Relaxed structures from a DFT study of NbF5 (C2/m)

They can include metastable forms and reference structures, such as a clean host or a free molecule. Learned potentials proposed many of the starting structures, and made any amorphous part.

A crystal (NbF5), relaxed in rev-vdW-DF2:
{"group": "C2/m", "cell": {"a": 9.639, "b": 14.505, "c": 5.092, "beta": 96.97}, "sites": [["F", "4i", 0.1311, 0, 0.44], ["F", "4i", 0.1603, 0.5, 0.9007], ["F", "8j", 0.1087, 0.1846, 0.3257], ["F", "8j", 0.1189, 0.2867, 0.8726], ["F", "8j", 0.1218, 0.0955, 0.8786], ["F", "8j", 0.1326, 0.4041, 0.3543], ["Nb", "4g", 0, 0.2028, 0], ["Nb", "4i", 0.2403, 0.5, 0.256]]}
